Relaxed structures from a DFT study of these cases:
- MoCl5 adsorbed on a full inhibitor layer of 3-hexyne (bound by hexyne + H* → C6H11*; 2.7 per nm²) on amorphous TiO2 with 4.1 OH per nm²
- the reaction O-H* + MoCl5 → O-MoCl4* + HCl at a full inhibitor layer of 3-hexyne (bound by hexyne + H* → C6H11*; 2.7 per nm²) on amorphous TiO2 with 4.1 OH per nm²
- the reaction MoCl5 → MoCl4* + Cl* at a full inhibitor layer of 3-hexyne (bound by hexyne + H* → C6H11*; 2.7 per nm²) on amorphous TiO2 with 4.1 OH per nm²
- the reaction O-[C6H11]* + MoCl5 → O-MoCl4* + [C6H11]Cl at a full inhibitor layer of 3-hexyne (bound by hexyne + H* → C6H11*; 2.7 per nm²) on amorphous TiO2 with 4.1 OH per nm²
- MoCl5 adsorbed on a full inhibitor layer of 3-hexyne (bound by hexyne + H* → C6H11*; 2.7 per nm²), less one molecule per cell, on amorphous TiO2 with 4.1 OH per nm²
- the reaction MoCl5 → MoCl4* + Cl* at a full inhibitor layer of 3-hexyne (bound by hexyne + H* → C6H11*; 2.7 per nm²), less one molecule per cell, on amorphous TiO2 with 4.1 OH per nm²
- the reaction O-H* + MoCl5 → O-MoCl4* + HCl at a full inhibitor layer of 3-hexyne (bound by hexyne + H* → C6H11*; 2.7 per nm²), less one molecule per cell, on amorphous TiO2 with 4.1 OH per nm²
- the reaction O-[C6H11]* + MoCl5 → O-MoCl4* + [C6H11]Cl at a full inhibitor layer of 3-hexyne (bound by hexyne + H* → C6H11*; 2.7 per nm²), less one molecule per cell, on amorphous TiO2 with 4.1 OH per nm²

They can include metastable forms and reference structures, such as a clean host or a free molecule. Learned potentials proposed many of the starting structures, and made any amorphous part.

A slab (C24H46O75Ti36), relaxed in r2SCAN+rVV10 with the first 47 atoms held:
181
Lattice="13 0 0 -6.5 11.2583 0 0 0 30" pbc="T T F"
O 7.145 3.862 6
O -3.152 5.491 6.403
O 4.19 3.112 6.476
O 3.922 0.177 6.751
Ti 8.773 4.061 6.781
O -2.293 8.465 6.923
O 9.6 2.466 7.042
Ti 5.65 3.967 7.07
Ti -2.344 6.75 7.475
Ti 3.905 1.723 7.724
O 5.365 5.664 7.66
Ti -2.189 10.043 7.885
O -0.652 6.258 7.987
Ti 9.406 1.253 8.396
O 8.118 4.448 8.43
O 4.618 8.38 8.356
O 4.009 11.092 8.418
O 5.609 2.754 8.466
O 7.615 0.843 8.588
O 2.293 1.978 8.579
O -0.467 9.516 8.633
O -3.709 9.711 8.83
Ti 5.281 6.845 9.042
O 4.681 0.531 9.054
O -3.212 6.684 9.059
O 7.301 7.459 9.077
O 1.489 4.777 9.332
O 6.505 10.214 9.357
Ti 4.756 9.804 9.48
Ti 6.247 1.338 9.596
Ti 8.244 5.801 9.605
Ti 0.101 5.889 9.558
Ti -5.105 9.102 9.731
O 9.809 2.031 9.945
O 3.756 6.204 9.909
Ti 1.299 1.832 10.098
Ti 0.307 9.35 10.187
O 2.165 9.78 10.227
O -0.526 1.768 10.281
O 6.402 5.481 10.282
O 0.693 7.411 10.531
Ti 2.87 4.807 10.566
O -1.097 5.112 10.661
O 4.293 3.589 10.766
O 5.373 8.192 10.752
O -0.17 11.157 10.923
O 1.778 0.325 10.963
O 6.794 2.589 11.063
Ti 10.989 1.416 11.2
O 8.91 5.049 11.159
O 1.806 3.08 11.347
O -1.361 8.974 11.324
O 4.384 10.727 11.258
Ti 5.804 4.26 11.439
O -4.427 8.726 11.431
Ti -2.443 4.941 11.841
Ti 2.674 10.135 11.966
O 1.953 5.522 12.104
O 8.783 0.726 12.165
O 10.689 3.047 12.16
O 4.672 5.599 12.328
Ti 1.524 7.31 12.284
O 3.135 8.151 12.346
Ti -2.873 8.56 12.296
Ti 5.082 7.526 12.378
O 0.943 9.361 12.432
O -2.418 6.763 12.517
Ti -0.745 10.416 12.643
Ti 2.161 0.081 12.737
Ti 7.471 1.859 12.664
O -2.704 10.544 12.753
O 6.816 6.978 12.969
O 11.918 1.176 13.1
Ti 1.871 3.383 13.22
O 6.284 3.906 13.338
O 6.232 0.789 13.419
O 5.513 8.991 13.467
O 2.218 1.641 13.594
O -5.54 10.353 13.659
O -2.136 4.761 13.787
O 0.455 6.954 13.82
Ti -1.472 2.966 13.888
H 0.151 6.036 13.899
O 0.262 3.593 13.976
O -3.734 8.187 14.037
Ti 7.343 8.352 13.99
O 3.513 10.51 14.041
Ti 5.429 10.819 14.01
O 8.356 2.652 14.106
Ti 4.74 4.989 14.142
O -1.018 9.338 14.15
O 3.228 4.031 14.252
Ti -2.871 6.443 14.419
O 4.297 6.727 14.549
H 7.158 0.339 14.798
Ti 7.453 4.224 15.028
O 8.596 5.576 14.987
O 7.886 0.305 15.448
O 10.708 2.399 15.383
Ti -0.278 8.29 15.375
O 1.538 8.774 15.447
O -1.618 6.908 15.544
O 5.896 4.987 15.627
O 6.823 7.949 15.666
Ti 2.79 9.999 15.689
O 5.845 11.218 15.682
H 3.585 0.938 15.821
Ti 8.987 1.87 15.797
H 5.216 0.274 15.858
H 1.358 1.482 15.993
H 0.74 5.802 16.008
Ti 5.134 7.375 16.066
H -3.025 9.722 16.112
O 4.177 8.912 16.166
C 4.315 0.426 16.452
O 8.04 3.197 16.501
H 1.43 4.274 16.471
H -0.057 2.26 16.644
C 0.775 5.072 16.819
C -0.032 0.182 16.88
C 0.693 1.493 16.865
O 9.677 0.39 17.017
H -0.234 4.678 16.956
O -0.719 9.049 16.959
C -2.722 10.344 16.962
H 2.557 7.23 17.103
H 4.57 1.082 17.287
H 5.696 9.674 17.518
H -3.613 10.493 17.573
H 4.442 3.41 17.71
C -1.675 9.598 17.735
H 7.293 1.214 17.79
C 2.626 6.394 17.798
O 4.944 6.747 17.787
C 6.306 10.51 17.831
H 1.977 2.846 17.923
C 1.476 1.896 18.106
C 1.327 5.72 18.089
C 2.448 11.154 18.085
H 5.95 4.194 18.167
C 3.852 6.06 18.232
H 3.681 9.478 18.209
H 2.251 1.173 18.358
H 0.598 6.459 18.449
C 7.865 0.782 18.616
C 4.994 3.837 18.55
C 2.803 9.967 18.612
H 1.424 4.972 18.879
H -4.892 8.725 18.938
H 0.826 2.023 18.973
H 9.187 2.484 18.959
C -1.571 9.486 19.069
H 7.153 0.18 19.179
C 4.198 4.971 19.198
C 6.766 10.411 19.247
H 5.185 3.041 19.274
H 6.46 8.264 19.345
H 1.651 8.378 19.405
H -0.723 8.919 19.442
C 8.442 1.894 19.496
H -5.465 11.138 19.496
H 3.284 4.582 19.649
C 7.247 8.991 19.555
H -3.352 10.527 19.627
H 7.655 2.577 19.816
C 2.173 9.269 19.771
H 5.912 10.635 19.901
H 4.792 5.416 20.005
C -2.46 10.108 20.093
H 5.047 0.767 20.242
H 3.974 8.184 20.297
H 1.424 9.896 20.258
H 8.92 1.471 20.382
H 7.534 8.894 20.603
C 3.232 8.823 20.781
H -2.81 9.335 20.787
C -1.752 11.203 20.895
H 3.754 9.682 21.208
H -0.851 10.816 21.377
H 2.78 8.257 21.598
H 4.098 0.347 21.675

A slab (C24H46O75Ti36), relaxed in r2SCAN+rVV10 with the first 47 atoms held:
181
Lattice="13 0 0 -6.5 11.2583 0 0 0 30" pbc="T T F"
O 7.145 3.862 6
O -3.152 5.491 6.403
O 4.19 3.112 6.476
O 3.922 0.177 6.751
Ti 8.773 4.061 6.781
O -2.293 8.465 6.923
O 9.6 2.466 7.042
Ti 5.65 3.967 7.07
Ti -2.344 6.75 7.475
Ti 3.905 1.723 7.724
O 5.365 5.664 7.66
Ti -2.189 10.043 7.885
O -0.652 6.258 7.987
Ti 9.406 1.253 8.396
O 8.118 4.448 8.43
O 4.618 8.38 8.356
O 4.009 11.092 8.418
O 5.609 2.754 8.466
O 7.615 0.843 8.588
O 2.293 1.978 8.579
O -0.467 9.516 8.633
O -3.709 9.711 8.83
Ti 5.281 6.845 9.042
O 4.681 0.531 9.054
O -3.212 6.684 9.059
O 7.301 7.459 9.077
O 1.489 4.777 9.332
O 6.505 10.214 9.357
Ti 4.756 9.804 9.48
Ti 6.247 1.338 9.596
Ti 8.244 5.801 9.605
Ti 0.101 5.889 9.558
Ti -5.105 9.102 9.731
O 9.809 2.031 9.945
O 3.756 6.204 9.909
Ti 1.299 1.832 10.098
Ti 0.307 9.35 10.187
O 2.165 9.78 10.227
O -0.526 1.768 10.281
O 6.402 5.481 10.282
O 0.693 7.411 10.531
Ti 2.87 4.807 10.566
O -1.097 5.112 10.661
O 4.293 3.589 10.766
O 5.373 8.192 10.752
O -0.17 11.157 10.923
O 1.778 0.325 10.963
O 6.783 2.57 11.076
Ti 10.988 1.422 11.199
O 8.891 5.034 11.156
O 1.803 3.084 11.34
O -1.385 8.985 11.26
O 4.385 10.726 11.274
Ti 5.808 4.256 11.442
O -4.38 8.771 11.43
Ti -2.462 4.95 11.829
Ti 2.662 10.15 11.961
O 10.692 3.052 12.138
O 1.962 5.515 12.102
O 8.764 0.74 12.168
Ti 1.528 7.302 12.285
O 3.131 8.143 12.349
Ti -2.826 8.578 12.334
O 4.691 5.601 12.359
Ti 5.085 7.52 12.375
O 0.934 9.361 12.436
O -2.451 6.764 12.522
Ti -0.749 10.43 12.604
Ti 2.139 0.071 12.727
Ti 7.457 1.874 12.704
O -2.694 10.624 12.719
O 6.809 6.997 12.997
O 11.897 1.189 13.111
Ti 1.842 3.396 13.209
O 6.314 3.877 13.315
O 6.256 0.75 13.459
O 5.45 8.964 13.525
O 2.129 1.642 13.575
O -5.584 10.337 13.642
O -2.256 4.739 13.771
Ti -1.495 2.996 13.88
O 0.534 6.901 13.862
O -1.19 9.109 13.907
O 0.228 3.674 13.953
H 0.271 5.972 13.971
O 3.461 10.494 14.018
Ti 5.417 10.813 13.976
O -3.777 8.181 14.073
Ti 7.311 8.352 14.057
O 8.361 2.619 14.173
O 3.219 4.01 14.235
Ti 4.738 4.961 14.177
Ti -2.933 6.435 14.426
O 4.284 6.69 14.639
H 7.114 0.426 14.917
O 8.536 5.609 15.034
Ti 7.45 4.19 15.053
H -2.473 10.908 15.168
Ti -0.391 8.248 15.261
O 10.715 2.462 15.398
O 1.356 8.892 15.439
O -1.575 6.777 15.492
O 7.843 0.377 15.567
O 5.847 4.768 15.647
Ti 2.684 10.052 15.625
O 6.729 8.003 15.724
O 5.8 11.155 15.666
H 1.349 1.407 15.823
Ti 9.011 1.909 15.888
C 4.101 0.123 16.146
H 3.568 1.075 16.1
Ti 4.99 7.518 16.114
H 5.155 0.338 16.333
H -0.073 2.296 16.286
O 3.946 8.968 16.367
O 8.039 3.234 16.562
H 2.248 5.123 16.632
C 0.65 1.561 16.653
O -1.088 9.054 16.738
C -0.097 0.273 16.828
H 2.263 6.877 16.83
O 9.789 0.313 16.877
H -4.045 10.309 17.044
C -2.977 10.478 17.224
C 2.031 5.935 17.331
C -2.296 9.137 17.344
H 1.963 3.018 17.511
H 0.957 5.927 17.535
H 8.146 6.242 17.743
O 4.836 6.639 17.669
H 5.631 9.862 17.731
H 1.036 10.087 17.72
C 1.388 2.152 17.845
H 10.648 2.442 17.869
C 6.244 10.741 17.9
H 4.436 2.092 17.997
C -2.798 8.088 18.01
H -2.194 7.186 18.054
C 9.711 0.612 18.204
H -4.837 8.706 18.151
H -2.917 10.98 18.198
H 2.088 1.448 18.292
C 4.299 5.634 18.408
H 6.107 2.191 18.523
H 6.143 4.724 18.522
C 10.144 1.821 18.608
H 0.7 2.492 18.622
C 2.823 5.782 18.634
C 8.293 6.645 18.748
C -4.133 8.057 18.683
C 1.18 10.439 18.743
C 5.106 4.658 18.839
H 7.026 0.044 18.873
C 5.073 2.176 18.877
H 3.258 9.899 18.904
C 2.634 10.789 19.059
H 2.46 4.921 19.195
H 8.972 5.976 19.284
H 7.329 6.629 19.259
H 2.65 6.666 19.26
H -5.152 10.824 19.323
C -6.244 10.918 19.301
H 0.829 9.64 19.399
H 4.93 1.288 19.498
H 8.252 3.603 19.488
C 4.752 3.457 19.647
H 0.034 0.663 19.672
H -4.06 8.462 19.703
H 3.7 3.463 19.941
H 6.329 8.87 19.88
C 9.983 2.388 19.987
H 10.69 3.211 20.11
H 2.732 11.074 20.108
H 7.851 2.065 20.245
C 6.155 9.884 20.247
C 8.562 2.894 20.257
H 5.076 10.021 20.341
H 5.333 3.466 20.578
H 10.252 1.64 20.74
H 8.496 3.387 21.23
H 6.591 9.962 21.244

A slab (C24H46O75Ti36), relaxed in r2SCAN+rVV10 with the first 47 atoms held:
181
Lattice="13 0 0 -6.5 11.2583 0 0 0 30" pbc="T T F"
O 7.145 3.862 6
O -3.152 5.491 6.403
O 4.19 3.112 6.476
O 3.922 0.177 6.751
Ti 8.773 4.061 6.781
O -2.293 8.465 6.923
O 9.6 2.466 7.042
Ti 5.65 3.967 7.07
Ti -2.344 6.75 7.475
Ti 3.905 1.723 7.724
O 5.365 5.664 7.66
Ti -2.189 10.043 7.885
O -0.652 6.258 7.987
Ti 9.406 1.253 8.396
O 8.118 4.448 8.43
O 4.618 8.38 8.356
O 4.009 11.092 8.418
O 5.609 2.754 8.466
O 7.615 0.843 8.588
O 2.293 1.978 8.579
O -0.467 9.516 8.633
O -3.709 9.711 8.83
Ti 5.281 6.845 9.042
O 4.681 0.531 9.054
O -3.212 6.684 9.059
O 7.301 7.459 9.077
O 1.489 4.777 9.332
O 6.505 10.214 9.357
Ti 4.756 9.804 9.48
Ti 6.247 1.338 9.596
Ti 8.244 5.801 9.605
Ti 0.101 5.889 9.558
Ti -5.105 9.102 9.731
O 9.809 2.031 9.945
O 3.756 6.204 9.909
Ti 1.299 1.832 10.098
Ti 0.307 9.35 10.187
O 2.165 9.78 10.227
O -0.526 1.768 10.281
O 6.402 5.481 10.282
O 0.693 7.411 10.531
Ti 2.87 4.807 10.566
O -1.097 5.112 10.661
O 4.293 3.589 10.766
O 5.373 8.192 10.752
O -0.17 11.157 10.923
O 1.778 0.325 10.963
O 6.788 2.571 11.073
Ti 10.988 1.42 11.198
O 8.895 5.038 11.157
O 1.805 3.082 11.339
O -1.387 8.989 11.259
O 4.385 10.723 11.274
Ti 5.808 4.255 11.443
O -4.378 8.773 11.43
Ti -2.458 4.954 11.833
Ti 2.662 10.147 11.964
O 10.69 3.054 12.138
O 1.958 5.515 12.101
O 8.771 0.739 12.17
Ti 1.523 7.299 12.285
O 3.127 8.139 12.348
Ti -2.824 8.577 12.332
O 4.685 5.597 12.361
Ti 5.08 7.514 12.37
O 0.932 9.365 12.439
O -2.443 6.764 12.525
Ti -0.752 10.44 12.602
Ti 2.136 0.067 12.727
Ti 7.47 1.882 12.702
O -2.695 10.627 12.732
O 6.804 6.987 12.992
O 11.895 1.183 13.108
Ti 1.844 3.39 13.209
O 6.319 3.874 13.309
O 6.267 0.754 13.456
O 5.448 8.955 13.523
O 2.131 1.635 13.578
O -5.592 10.331 13.632
O -2.236 4.745 13.779
Ti -1.494 2.993 13.874
O 0.23 3.666 13.947
O 0.517 6.901 13.855
O -1.193 9.115 13.904
H 0.258 5.971 13.962
Ti 7.305 8.345 14.047
O 3.464 10.474 14.024
Ti 5.415 10.807 13.973
O -3.784 8.171 14.064
O 8.371 2.623 14.17
O 3.215 4.005 14.235
Ti 4.736 4.956 14.182
Ti -2.932 6.436 14.433
O 4.282 6.68 14.653
H 7.16 0.426 14.862
Ti 7.454 4.182 15.05
O 8.543 5.606 15.036
Ti -0.393 8.267 15.259
O 10.72 2.442 15.386
H -3.195 10.166 15.427
O 7.871 0.367 15.532
O -1.6 6.821 15.525
O 1.372 8.868 15.463
O 5.845 4.746 15.645
Ti 2.69 10.037 15.639
O 6.734 7.997 15.72
O 5.794 11.151 15.664
H 1.318 1.392 15.777
H 3.751 1.3 15.922
Ti 9.021 1.9 15.903
H 5.247 0.37 16.033
Ti 5.001 7.509 16.124
H -0.054 2.337 16.279
O 3.963 8.957 16.382
C 4.265 0.516 16.484
C -3.035 10.471 16.467
C 0.65 1.574 16.626
O 8.021 3.222 16.553
O -1.061 9.148 16.703
C -0.135 0.312 16.828
O 9.761 0.295 16.917
H -4.02 10.612 16.915
C -2.324 9.35 17.165
H 2.049 2.974 17.446
H 4.422 0.871 17.504
H 10.832 2.403 17.719
O 4.855 6.591 17.653
H 8.226 6.668 17.731
C 1.453 2.127 17.793
H 5.506 9.974 17.781
H 0.882 10.266 17.778
C 6.132 10.846 17.933
H 2.388 5.7 17.972
C -2.793 8.551 18.132
H -4.847 9.145 18.108
C 9.643 0.756 18.191
H 2.143 1.387 18.195
H 6.891 0.538 18.482
C 10.198 1.953 18.479
H -2.103 7.794 18.5
H 2.87 8.091 18.492
H 0.815 2.477 18.605
C 4.385 5.789 18.635
C 8.281 7.091 18.737
C -4.173 8.519 18.696
C 0.933 10.87 18.685
H 6.24 4.91 18.86
C 2.92 5.968 18.894
H 8.523 4.074 19.033
C 2.368 11.15 19.129
H 3.909 2.464 19.198
C 5.225 4.942 19.245
H 7.279 7.059 19.169
H 2.909 10.2 19.213
H 5.651 2.265 19.301
H 8.928 6.45 19.342
C 2.56 7.403 19.279
H 1.484 7.513 19.422
C 6.545 11.112 19.353
H 0.394 10.321 19.458
H -5.366 11.116 19.453
H -0.29 0.848 19.666
H 2.591 5.265 19.661
H -4.176 8.923 19.719
C 10.028 2.696 19.771
C 4.765 2.558 19.867
H 7.858 2.676 19.864
C 8.674 3.403 19.878
H 10.829 3.436 19.852
H 6.255 9.06 19.998
H 8.876 0.35 20.119
H 3.063 7.695 20.204
H 4.87 10.105 20.294
C 5.961 10.068 20.299
C 4.895 4.002 20.357
H 10.156 2.016 20.619
H 4.639 1.858 20.696
H 8.604 3.98 20.802
H 3.977 4.3 20.867
H 5.693 4.053 21.106
H 6.299 10.23 21.324

A slab (C24Cl5H46MoO75Ti36, net moment 1 μB), relaxed in r2SCAN+rVV10 with the first 47 atoms held:
187
Lattice="13 0 0 -6.5 11.2583 0 0 0 30" pbc="T T F"
O 7.145 3.862 6
O -3.152 5.491 6.403
O 4.19 3.112 6.476
O 3.922 0.177 6.751
Ti 8.773 4.061 6.781
O -2.293 8.465 6.923
O 9.6 2.466 7.042
Ti 5.65 3.967 7.07
Ti -2.344 6.75 7.475
Ti 3.905 1.723 7.724
O 5.365 5.664 7.66
Ti -2.189 10.043 7.885
O -0.652 6.258 7.987
Ti 9.406 1.253 8.396
O 8.118 4.448 8.43
O 4.618 8.38 8.356
O 4.009 11.092 8.418
O 5.609 2.754 8.466
O 7.615 0.843 8.588
O 2.293 1.978 8.579
O -0.467 9.516 8.633
O -3.709 9.711 8.83
Ti 5.281 6.845 9.042
O 4.681 0.531 9.054
O -3.212 6.684 9.059
O 7.301 7.459 9.077
O 1.489 4.777 9.332
O 6.505 10.214 9.357
Ti 4.756 9.804 9.48
Ti 6.247 1.338 9.596
Ti 8.244 5.801 9.605
Ti 0.101 5.889 9.558
Ti -5.105 9.102 9.731
O 9.809 2.031 9.945
O 3.756 6.204 9.909
Ti 1.299 1.832 10.098
Ti 0.307 9.35 10.187
O 2.165 9.78 10.227
O -0.526 1.768 10.281
O 6.402 5.481 10.282
O 0.693 7.411 10.531
Ti 2.87 4.807 10.566
O -1.097 5.112 10.661
O 4.293 3.589 10.766
O 5.373 8.192 10.752
O -0.17 11.157 10.923
O 1.778 0.325 10.963
O 6.784 2.572 11.082
Ti 10.989 1.439 11.205
O 8.894 5.04 11.156
O 1.806 3.089 11.331
O -1.366 8.983 11.319
O 4.388 10.736 11.275
Ti 5.806 4.255 11.448
O -4.403 8.771 11.431
Ti -2.458 4.959 11.833
Ti 2.671 10.175 11.959
O 10.678 3.066 12.149
O 1.97 5.523 12.105
O 8.769 0.749 12.166
Ti 1.554 7.311 12.24
O 3.142 8.15 12.328
Ti -2.867 8.578 12.331
O 4.685 5.599 12.356
Ti 5.086 7.513 12.369
O 0.945 9.343 12.438
O -2.466 6.776 12.513
Ti -0.72 10.391 12.646
Ti 2.166 0.072 12.729
Ti 7.458 1.886 12.718
O -2.675 10.563 12.805
O 6.806 6.99 12.994
O 11.915 1.216 13.104
Ti 1.864 3.398 13.206
O 6.296 3.866 13.323
O 6.271 0.738 13.459
O 5.464 8.98 13.473
O 2.187 1.644 13.56
O -5.573 10.36 13.625
O -2.216 4.773 13.776
O 0.443 6.874 13.762
Ti -1.479 3.016 13.882
O 0.249 3.695 13.925
Ti 5.42 10.823 13.943
H 0.358 5.924 13.964
Ti 7.285 8.365 14.038
O 3.473 10.497 14.004
O -3.786 8.201 14.052
O -1.053 9.13 14.087
O 8.363 2.636 14.177
O 3.206 4.038 14.244
Ti 4.726 4.99 14.186
Ti -2.961 6.446 14.412
O 4.282 6.715 14.636
H 7.153 0.448 14.94
O 8.515 5.624 14.988
Ti 7.432 4.199 15.055
Ti -0.226 8.053 15.229
O 10.737 2.479 15.389
O 1.356 9 15.39
H -2.409 11.051 15.422
H 5.162 1.979 15.547
O -1.686 6.88 15.546
O 7.882 0.415 15.589
O 5.839 4.817 15.65
Ti 2.735 10.094 15.641
O 5.771 11.081 15.646
H 0.349 1.997 15.655
O 6.696 8.03 15.696
Ti 9.035 1.948 15.92
H 1.721 0.978 15.958
Ti 4.984 7.5 16.161
H -3.788 9.419 16.217
C 4.526 0.107 16.376
C 0.836 1.41 16.437
C 4.634 1.626 16.436
H 3.656 2.108 16.443
O 3.931 8.951 16.39
H -0.957 10.95 16.397
O 8.024 3.275 16.554
Cl 1.273 6.139 16.577
C -0.101 0.29 16.765
O 9.836 0.352 16.881
H 1.746 3.219 17.131
H 8.432 6.973 17.178
H 5.189 1.961 17.313
O -0.452 8.42 17.29
C -3.617 9.682 17.26
C -2.76 10.683 17.451
C 1.241 2.35 17.558
O 4.996 6.69 17.747
H 10.685 2.552 17.772
H 3.568 4.612 17.805
H -2.949 7.164 17.85
H 5.375 10.17 17.895
C 6.106 10.972 17.939
C -4.006 7.342 18.037
H 0.645 10.867 17.997
H 0.369 2.723 18.096
C 9.693 0.751 18.179
H 7.634 8.987 18.226
H 1.92 1.882 18.269
C -4.284 8.826 18.279
Mo 0.005 7.173 18.388
C 10.101 1.994 18.505
Cl -1.061 5.155 18.547
C 4.17 4.729 18.703
C 4.971 5.8 18.767
H 2.893 10.027 18.794
H 9.092 4.499 18.918
H 8.714 6.749 18.909
C 1.006 11.069 19.007
C 2.531 11.02 19.079
Cl -2.37 11.211 19.082
C 0.146 0.058 19.296
H 1.239 0.065 19.286
H 7.135 0.796 19.296
H -3.956 9.116 19.279
H 4.044 2.721 19.363
H 7.829 3.387 19.421
Cl 1.985 7.501 19.437
H 6.65 6.82 19.535
H -0.157 1.074 19.574
H 1.799 3.841 19.743
C 8.808 3.788 19.693
H 0.561 10.33 19.673
C 9.846 2.668 19.813
C 3.973 3.727 19.789
C 5.846 6.192 19.924
H 6.473 9.325 20.141
H 2.856 11.189 20.107
H 10.785 3.093 20.181
H 6.317 5.301 20.345
Cl -1.122 7.888 20.261
H 5.065 10.345 20.422
C 6.156 10.345 20.363
H 4.765 3.805 20.538
C 2.607 3.869 20.475
H 9.514 1.941 20.558
H 8.722 4.33 20.638
H 4.591 7.824 20.615
H 2.531 4.82 21.005
C 5.083 6.939 21.019
H 2.445 3.06 21.191
H 6.546 10.611 21.346
H 4.315 6.304 21.461
H 5.76 7.264 21.812

A slab (C18Cl4H35MoO75Ti36, net moment 1 μB), relaxed in r2SCAN+rVV10 with the first 47 atoms held:
169
Lattice="13 0 0 -6.5 11.2583 0 0 0 30" pbc="T T F"
O 7.145 3.862 6
O -3.152 5.491 6.403
O 4.19 3.112 6.476
O 3.922 0.177 6.751
Ti 8.773 4.061 6.781
O -2.293 8.465 6.923
O 9.6 2.466 7.042
Ti 5.65 3.967 7.07
Ti -2.344 6.75 7.475
Ti 3.905 1.723 7.724
O 5.365 5.664 7.66
Ti -2.189 10.043 7.885
O -0.652 6.258 7.987
Ti 9.406 1.253 8.396
O 8.118 4.448 8.43
O 4.618 8.38 8.356
O 4.009 11.092 8.418
O 5.609 2.754 8.466
O 7.615 0.843 8.588
O 2.293 1.978 8.579
O -0.467 9.516 8.633
O -3.709 9.711 8.83
Ti 5.281 6.845 9.042
O 4.681 0.531 9.054
O -3.212 6.684 9.059
O 7.301 7.459 9.077
O 1.489 4.777 9.332
O 6.505 10.214 9.357
Ti 4.756 9.804 9.48
Ti 6.247 1.338 9.596
Ti 8.244 5.801 9.605
Ti 0.101 5.889 9.558
Ti -5.105 9.102 9.731
O 9.809 2.031 9.945
O 3.756 6.204 9.909
Ti 1.299 1.832 10.098
Ti 0.307 9.35 10.187
O 2.165 9.78 10.227
O -0.526 1.768 10.281
O 6.402 5.481 10.282
O 0.693 7.411 10.531
Ti 2.87 4.807 10.566
O -1.097 5.112 10.661
O 4.293 3.589 10.766
O 5.373 8.192 10.752
O -0.17 11.157 10.923
O 1.778 0.325 10.963
O 6.789 2.568 11.07
Ti 10.989 1.438 11.207
O 8.895 5.04 11.156
O 1.806 3.087 11.334
O -1.365 8.986 11.325
O 4.389 10.733 11.28
Ti 5.813 4.249 11.439
O -4.395 8.771 11.424
Ti -2.459 4.958 11.835
Ti 2.665 10.18 11.961
O 10.684 3.068 12.147
O 1.972 5.526 12.105
O 8.766 0.752 12.164
Ti 1.551 7.312 12.244
O 3.141 8.146 12.333
Ti -2.868 8.579 12.333
O 4.703 5.59 12.359
Ti 5.087 7.509 12.371
O 0.944 9.349 12.44
O -2.467 6.776 12.517
Ti -0.729 10.405 12.642
Ti 2.151 0.058 12.728
Ti 7.454 1.898 12.717
O -2.681 10.572 12.799
O 6.813 6.997 12.987
O 11.906 1.213 13.102
Ti 1.851 3.381 13.205
O 6.339 3.853 13.301
O 6.264 0.758 13.453
O 5.443 8.958 13.514
O 2.116 1.625 13.568
O -5.593 10.331 13.602
O -2.239 4.768 13.785
O 0.433 6.874 13.766
Ti -1.479 3.017 13.888
O 0.242 3.701 13.935
Ti 5.42 10.82 13.943
H 0.34 5.925 13.967
O -3.794 8.205 14.049
O 3.47 10.506 14.013
Ti 7.281 8.352 14.06
O -1.055 9.161 14.093
O 8.388 2.622 14.183
O 3.23 3.989 14.214
Ti 4.741 4.951 14.181
Ti -2.982 6.446 14.412
O 4.283 6.671 14.634
H 7.147 0.443 14.935
O 8.49 5.633 15.012
Ti 7.46 4.172 15.059
Ti -0.242 8.068 15.224
O 10.767 2.467 15.405
O 1.361 8.965 15.388
O -1.723 6.908 15.54
O 7.874 0.405 15.585
O 5.843 4.713 15.642
Ti 2.717 10.09 15.639
O 5.831 11.134 15.625
O 6.695 7.984 15.716
H 0.632 1.936 15.777
H 2.634 0.354 15.901
Ti 9.061 1.927 15.912
Ti 4.96 7.507 16.132
O 3.93 8.969 16.388
H 2.969 1.977 16.512
O 8.087 3.256 16.571
C 2.386 1.07 16.687
C 0.889 1.389 16.684
Cl 1.091 6.124 16.66
C 0.019 0.165 16.762
O 9.82 0.338 16.891
O -0.53 8.52 17.247
H 0.651 2.053 17.522
H 2.697 0.637 17.639
O 4.859 6.591 17.655
H 5.706 9.784 17.746
H 10.921 2.387 17.837
C 6.385 10.625 17.83
H 0.71 10.822 17.896
H 3.225 4.761 18.04
H 7.188 5.248 18.13
C 9.78 0.682 18.219
Cl -1.494 5.34 18.439
C 5.118 5.496 18.419
Mo -0.241 7.246 18.372
C 10.355 1.841 18.589
H 4.478 2.471 18.613
C 4.16 4.572 18.562
H 2.889 9.973 18.848
H 6.911 7.606 18.918
C 1.016 11.06 18.916
C 6.51 5.472 18.962
H 7.151 0.806 19.142
C -5.936 10.814 19.143
C 2.536 10.982 19.089
H 0.987 0.561 19.222
H -5.086 10.121 19.209
H 2.114 2.934 19.333
C 4.252 3.286 19.315
H 9.077 4.148 19.351
C 6.941 6.777 19.627
Cl 1.673 7.41 19.583
H 0.522 10.356 19.587
H 6.603 4.642 19.662
C 10.277 2.441 19.957
H 8.143 2.814 20.018
C 2.948 2.958 20.04
H 5.08 3.306 20.029
H 7.966 6.696 19.995
H 11.197 3 20.148
C 9.075 3.374 20.119
Cl -1.468 8.092 20.132
H 2.797 11.166 20.132
H 5.68 9.552 20.24
H 11.813 0.018 20.334
C 6.124 10.547 20.318
H 3 1.985 20.534
H 6.292 7.024 20.469
H 10.226 1.657 20.717
H 2.717 3.714 20.793
H 9.086 3.861 21.096
H 6.657 10.605 21.268
